Relaxed surfaces of IrB (Cmcm)

Miller indices refer to the conventional cell with roughly a = 4.0 Å, b = 5.9 Å, c = 4.0 Å. A slab's termination, or an adsorbate's site, needn't be the most stable one. Unless it was free, the lattice is the bulk crystal's, which may come from another functional.

A (010) slab (6 B and 6 Ir atoms), relaxed in r2SCAN:
12
Lattice="3.9437 0 0 0 3.9844 0 0 0 21.8621" pbc="T T F"
B 2.958 0 7.357
Ir 0.986 0 7.956
Ir 2.958 1.992 7.986
B 0.986 1.992 8.821
B 2.958 1.992 10.112
Ir 2.958 0 10.912
Ir 0.986 1.992 10.95
B 0.986 0 11.75
B 2.958 0 13.041
Ir 0.986 0 13.876
Ir 2.958 1.992 13.906
B 0.986 1.992 14.505

A (010) slab with H2O added as an adsorbate (24 B, 2 H, 24 Ir and 1 O atoms), relaxed in r2SCAN with the first 28 atoms held:
51
Lattice="0 7.9689 0 -7.8873 -3.9844 0 0 0 21.8621" pbc="T T F"
B -4.93 0 6.107
B -0.986 0 6.107
B -4.93 3.984 6.107
B -0.986 3.984 6.107
Ir -4.93 -1.992 6.736
Ir -6.901 0 6.706
Ir -2.958 0 6.706
Ir -4.93 1.992 6.736
Ir -0.986 1.992 6.736
Ir -6.901 3.984 6.706
Ir -2.958 3.984 6.706
Ir -0.986 5.977 6.736
B -6.901 -1.992 7.571
B -6.901 1.992 7.571
B -2.958 1.992 7.571
B -2.958 5.977 7.571
B -4.93 -1.992 8.862
B -4.93 1.992 8.862
B -0.986 1.992 8.862
B -0.986 5.977 8.862
Ir -6.901 -1.992 9.7
Ir -4.93 0 9.662
Ir -0.986 0 9.662
Ir -6.901 1.992 9.7
Ir -2.958 1.992 9.7
Ir -4.93 3.984 9.662
Ir -0.986 3.984 9.662
Ir -2.958 5.977 9.7
B -6.902 -0.005 10.505
B -2.958 0 10.494
B -6.902 3.989 10.493
B -2.957 3.984 10.494
B -4.945 0 11.792
B -0.986 0.008 11.79
B -4.941 3.993 11.79
B -0.981 3.984 11.792
Ir -6.908 -0.001 12.632
Ir -2.966 0.003 12.617
Ir -6.908 3.992 12.622
Ir -2.961 3.987 12.617
Ir -4.947 -1.991 12.65
Ir -4.929 1.996 12.655
Ir -0.98 1.993 12.651
Ir -0.997 5.981 12.656
B -6.906 1.998 13.232
B -2.944 1.995 13.237
B -2.98 5.979 13.236
B -6.906 -1.985 13.483
O -6.901 -2.034 15.126
H -7.688 -2.537 15.393
H -6.101 -2.522 15.384

A (010) slab with H2O added as an adsorbate (24 B, 2 H, 24 Ir and 1 O atoms), relaxed in r2SCAN with the first 28 atoms held:
51
Lattice="0 7.9689 0 -7.8873 -3.9844 0 0 0 21.8621" pbc="T T F"
B -4.93 0 6.107
B -0.986 0 6.107
B -4.93 3.984 6.107
B -0.986 3.984 6.107
Ir -4.93 -1.992 6.736
Ir -6.901 0 6.706
Ir -2.958 0 6.706
Ir -4.93 1.992 6.736
Ir -0.986 1.992 6.736
Ir -6.901 3.984 6.706
Ir -2.958 3.984 6.706
Ir -0.986 5.977 6.736
B -6.901 -1.992 7.571
B -6.901 1.992 7.571
B -2.958 1.992 7.571
B -2.958 5.977 7.571
B -4.93 -1.992 8.862
B -4.93 1.992 8.862
B -0.986 1.992 8.862
B -0.986 5.977 8.862
Ir -6.901 -1.992 9.7
Ir -4.93 0 9.662
Ir -0.986 0 9.662
Ir -6.901 1.992 9.7
Ir -2.958 1.992 9.7
Ir -4.93 3.984 9.662
Ir -0.986 3.984 9.662
Ir -2.958 5.977 9.7
B -6.901 0 10.489
B -2.956 0 10.497
B -6.901 3.985 10.537
B -2.96 3.985 10.497
B -4.925 -0.002 11.787
B -0.981 0.006 11.788
B -4.935 3.99 11.788
B -0.991 3.983 11.787
Ir -6.901 0 12.614
Ir -2.955 0.003 12.625
Ir -4.928 1.994 12.65
Ir -6.901 3.99 12.645
Ir -2.96 3.988 12.625
Ir -0.987 5.978 12.65
Ir -4.929 -1.987 12.655
Ir -0.986 1.998 12.655
B -6.901 1.981 13.227
B -6.901 -1.98 13.254
B -2.956 1.996 13.255
B -2.959 5.98 13.255
O -6.901 4.012 15.489
H -7.665 3.435 15.596
H -6.138 3.435 15.596

A (010) slab with NH3 added as an adsorbate (24 B, 3 H, 24 Ir and 1 N atoms), relaxed in r2SCAN with the first 28 atoms held:
52
Lattice="0 7.9689 0 -7.8873 -3.9844 0 0 0 21.8621" pbc="T T F"
B -4.93 0 6.107
B -0.986 0 6.107
B -4.93 3.984 6.107
B -0.986 3.984 6.107
Ir -4.93 -1.992 6.736
Ir -6.901 0 6.706
Ir -2.958 0 6.706
Ir -4.93 1.992 6.736
Ir -0.986 1.992 6.736
Ir -6.901 3.984 6.706
Ir -2.958 3.984 6.706
Ir -0.986 5.977 6.736
B -6.901 -1.992 7.571
B -6.901 1.992 7.571
B -2.958 1.992 7.571
B -2.958 5.977 7.571
B -4.93 -1.992 8.862
B -4.93 1.992 8.862
B -0.986 1.992 8.862
B -0.986 5.977 8.862
Ir -6.901 -1.992 9.7
Ir -4.93 0 9.662
Ir -0.986 0 9.662
Ir -6.901 1.992 9.7
Ir -2.958 1.992 9.7
Ir -4.93 3.984 9.662
Ir -0.986 3.984 9.662
Ir -2.958 5.977 9.7
B -6.902 0 10.492
B -2.958 0.006 10.497
B -6.901 3.984 10.492
B -2.958 3.978 10.498
B -4.912 0.008 11.792
B -0.988 0.008 11.792
B -4.912 3.977 11.792
B -0.989 3.977 11.792
Ir -6.894 0 12.615
Ir -2.95 0.006 12.631
Ir -4.91 1.993 12.647
Ir -0.992 1.993 12.65
Ir -6.894 3.985 12.615
Ir -2.95 3.98 12.632
Ir -4.929 -1.992 12.659
Ir -0.971 5.977 12.657
B -6.917 -1.992 13.233
B -6.872 1.993 13.233
B -2.95 5.978 13.23
B -2.955 1.993 13.535
N -2.952 1.995 15.16
H -3.255 1.088 15.509
H -2.01 2.187 15.496
H -3.598 2.701 15.507

A (010) slab (24 B and 24 Ir atoms), relaxed in r2SCAN with the first 28 atoms held:
48
Lattice="0 7.9689 0 -7.8873 -3.9844 0 0 0 21.8621" pbc="T T F"
B -4.93 0 6.107
B -0.986 0 6.107
B -4.93 3.984 6.107
B -0.986 3.984 6.107
Ir -4.93 -1.992 6.736
Ir -6.901 0 6.706
Ir -2.958 0 6.706
Ir -4.93 1.992 6.736
Ir -0.986 1.992 6.736
Ir -6.901 3.984 6.706
Ir -2.958 3.984 6.706
Ir -0.986 5.977 6.736
B -6.901 -1.992 7.571
B -6.901 1.992 7.571
B -2.958 1.992 7.571
B -2.958 5.977 7.571
B -4.93 -1.992 8.862
B -4.93 1.992 8.862
B -0.986 1.992 8.862
B -0.986 5.977 8.862
Ir -6.901 -1.992 9.7
Ir -4.93 0 9.662
Ir -0.986 0 9.662
Ir -6.901 1.992 9.7
Ir -2.958 1.992 9.7
Ir -4.93 3.984 9.662
Ir -0.986 3.984 9.662
Ir -2.958 5.977 9.7
B -6.901 0 10.5
B -2.957 0 10.499
B -6.901 3.984 10.5
B -2.957 3.984 10.5
B -4.92 0 11.79
B -0.977 0 11.79
B -4.92 3.984 11.79
B -0.977 3.984 11.79
Ir -6.892 -0.001 12.625
Ir -2.948 -0.001 12.625
Ir -6.892 3.984 12.625
Ir -2.948 3.984 12.625
Ir -4.921 -1.993 12.654
Ir -4.92 1.992 12.655
Ir -0.977 1.992 12.655
Ir -0.976 5.976 12.653
B -6.892 -1.993 13.254
B -6.893 1.992 13.254
B -2.948 1.992 13.256
B -2.949 5.976 13.253
